Relaxed structures: P4/nmm LaOCl(001) on R-3 Ba2BiSbO6(01-12)

2 cells of LaOCl(001) on 1 of Ba2BiSbO6(01-12), with [1-10] along [01-1-1]; the film is strained by +4.6% and +3.8% in the plane and −4.6% along its normal. The learned potential PET-MAD placed the film on the substrate, for up to three pairs of terminations. DFT then relaxed up to 6 Å on each side of the interface, with the rest of the substrate held and the rest of the film rigid, and the same atoms of each slab alone.

The interface (10 Ba, 5 Bi, 12 Cl, 12 La, 42 O and 5 Sb atoms), relaxed in r2SCAN+rVV10:
86
Lattice="6.0145 0 0 0 6.0659 0 0 0 56" pbc="T T F"
O 3.022 2.835 7.347
Ba 5.654 2.922 7.528
Sb 2.796 3.008 9.24
O 1.27 4.339 9.161
O 4.297 4.401 9.301
Bi 5.813 6.025 9.254
O 1.352 1.627 9.497
O 4.296 1.657 9.604
O 2.744 3.295 11.227
Ba 2.797 6.058 11.267
Ba 5.823 3.034 11.366
O 5.887 5.795 11.396
O 1.102 1.538 13.231
O 4.312 1.25 13.26
Sb 5.859 0 13.448
Bi 2.852 3.033 13.448
O 1.392 4.816 13.636
O 4.602 4.528 13.665
O 5.863 0.288 15.425
Ba 2.887 0 15.577
Ba 5.876 3.033 15.59
O 2.9 2.745 15.742
O 1.357 4.283 17.531
O 4.161 4.571 17.502
Bi 5.911 0 17.719
Sb 2.904 3.033 17.719
O 1.647 1.495 17.936
O 4.451 1.783 17.907
O 2.907 3.321 19.696
Ba 5.946 3.033 19.848
Ba 2.92 0 19.861
O 5.959 5.778 20.013
O 4.415 1.25 21.802
O 1.205 1.538 21.773
Sb 5.963 0 21.99
Bi 2.955 3.033 21.99
O 4.706 4.528 22.207
O 1.496 4.816 22.178
O 5.931 0.243 24.059
Ba 5.99 3.032 24.057
Ba 3.011 0.01 24.178
O 3.073 2.805 24.201
O 1.503 4.41 25.823
O 4.453 4.439 25.957
O 1.527 1.652 26.091
Bi 0.006 0.033 26.191
Sb 3.001 3.06 26.191
O 4.515 1.722 26.275
Ba 0.11 3.11 27.859
O 2.754 3.246 28.09
Cl 1.439 1.167 30.413
Cl 4.881 4.341 30.547
La 4.768 1.214 31.836
La 1.732 4.27 31.794
O 3.229 2.744 32.894
O 3.226 5.78 32.911
O 0.234 2.746 32.965
O 0.233 5.779 32.998
La 1.738 1.234 34.072
La 4.74 4.256 34.061
Cl 4.738 1.229 35.37
Cl 1.731 4.262 35.37
Cl 1.731 1.228 37.111
Cl 4.738 4.261 37.111
La 4.735 1.23 38.405
La 1.728 4.263 38.405
O 0.222 2.747 39.527
O 3.232 2.747 39.527
O 0.224 5.78 39.527
O 3.229 5.78 39.527
La 1.73 1.233 40.648
La 4.737 4.266 40.648
Cl 4.738 1.229 41.943
Cl 1.731 4.262 41.943
Cl 1.731 1.228 43.683
Cl 4.738 4.261 43.683
La 4.737 1.23 45.005
La 1.73 4.263 45.005
O 0.227 2.746 46.114
O 3.236 2.744 46.117
O 0.228 5.777 46.117
O 3.234 5.779 46.114
La 1.732 1.233 47.235
La 4.739 4.266 47.235
Cl 4.737 1.22 48.594
Cl 1.729 4.253 48.594

The strained slab of P4/nmm LaOCl(001) alone (12 Cl, 12 La and 12 O atoms), relaxed in r2SCAN+rVV10:
36
Lattice="6.0145 0 0 0 6.0659 0 0 0 32" pbc="T T F"
Cl 1.722 1.227 6.945
Cl 4.731 4.263 6.945
La 4.731 1.237 8.294
La 1.723 4.272 8.294
O 0.219 2.752 9.419
O 3.227 2.752 9.419
O 0.22 5.785 9.419
O 3.227 5.784 9.42
La 1.724 1.237 10.542
La 4.73 4.269 10.542
Cl 4.729 1.234 11.844
Cl 1.722 4.267 11.844
Cl 1.722 1.233 13.585
Cl 4.729 4.266 13.585
La 4.726 1.235 14.879
La 1.719 4.268 14.879
O 0.213 2.751 16.001
O 3.223 2.751 16.001
O 0.215 5.784 16.001
O 3.22 5.784 16.001
La 1.72 1.238 17.122
La 4.728 4.271 17.122
Cl 4.729 1.234 18.417
Cl 1.722 4.267 18.417
Cl 1.722 1.233 20.157
Cl 4.729 4.266 20.157
La 4.728 1.235 21.48
La 1.72 4.268 21.48
O 3.227 2.748 22.591
O 0.218 2.751 22.588
O 0.219 5.781 22.591
O 3.225 5.784 22.588
La 1.723 1.238 23.709
La 4.73 4.27 23.709
Cl 4.728 1.225 25.069
Cl 1.72 4.258 25.069

The interface (10 Ba, 5 Bi, 12 Cl, 12 La, 42 O and 5 Sb atoms), relaxed in r2SCAN+rVV10:
86
Lattice="6.0145 0 0 0 6.0659 0 0 0 56" pbc="T T F"
O 2.839 2.668 7.361
Ba 2.831 0.134 7.536
Sb 2.83 3.022 9.243
O 1.449 4.496 9.218
O 4.176 4.534 9.221
Bi 5.836 6.042 9.263
O 1.477 1.519 9.569
O 4.206 1.537 9.569
O 2.843 3.269 11.237
Ba 5.83 3.008 11.252
O 5.852 5.77 11.403
Ba 2.814 6.026 11.383
O 1.102 1.538 13.239
O 4.312 1.25 13.268
Sb 5.859 0 13.456
Bi 2.852 3.033 13.456
O 1.392 4.816 13.644
O 4.602 4.528 13.673
O 5.863 0.288 15.433
Ba 2.887 0 15.585
Ba 5.876 3.033 15.598
O 2.9 2.745 15.75
O 1.357 4.283 17.539
O 4.161 4.571 17.51
Bi 5.911 0 17.727
Sb 2.904 3.033 17.727
O 1.647 1.495 17.944
O 4.451 1.783 17.915
O 2.907 3.321 19.704
Ba 2.92 0 19.869
Ba 5.946 3.033 19.856
O 5.959 5.778 20.02
O 4.415 1.25 21.81
O 1.205 1.538 21.781
Sb 5.963 0 21.998
Bi 2.955 3.033 21.998
O 4.706 4.528 22.215
O 1.496 4.816 22.186
Ba 2.997 0.039 24.056
O 5.962 0.271 24.066
O 2.964 2.819 24.21
Ba 5.986 3.059 24.203
O 1.598 4.543 25.867
O 4.337 4.539 25.885
Bi 5.999 0.021 26.193
O 1.623 1.545 26.204
O 4.355 1.592 26.238
Sb 2.968 3.055 26.205
Ba 3.016 5.97 27.859
O 2.919 3.407 28.098
Cl 5.046 4.654 30.397
Cl 1.909 1.175 30.552
La 4.999 1.272 31.831
La 1.973 4.34 31.782
O 0.473 2.834 32.901
O 3.485 2.832 32.886
O 3.482 5.85 32.959
O 0.475 5.851 32.99
La 1.984 1.308 34.052
La 4.982 4.332 34.064
Cl 4.985 1.309 35.361
Cl 1.978 4.341 35.361
Cl 1.978 1.308 37.102
Cl 4.985 4.341 37.102
La 4.982 1.31 38.396
La 1.975 4.343 38.396
O 0.469 2.826 39.518
O 3.478 2.826 39.519
O 0.471 5.859 39.519
O 3.476 5.859 39.518
La 1.976 1.312 40.64
La 4.984 4.345 40.64
Cl 4.985 1.309 41.934
Cl 1.978 4.341 41.934
Cl 1.978 1.308 43.675
Cl 4.985 4.341 43.675
La 4.984 1.309 44.997
La 1.976 4.342 44.997
O 0.474 2.825 46.106
O 3.482 2.823 46.109
O 0.475 5.856 46.109
O 3.481 5.859 46.106
La 1.979 1.312 47.227
La 4.986 4.345 47.227
Cl 4.984 1.3 48.586
Cl 1.976 4.332 48.586
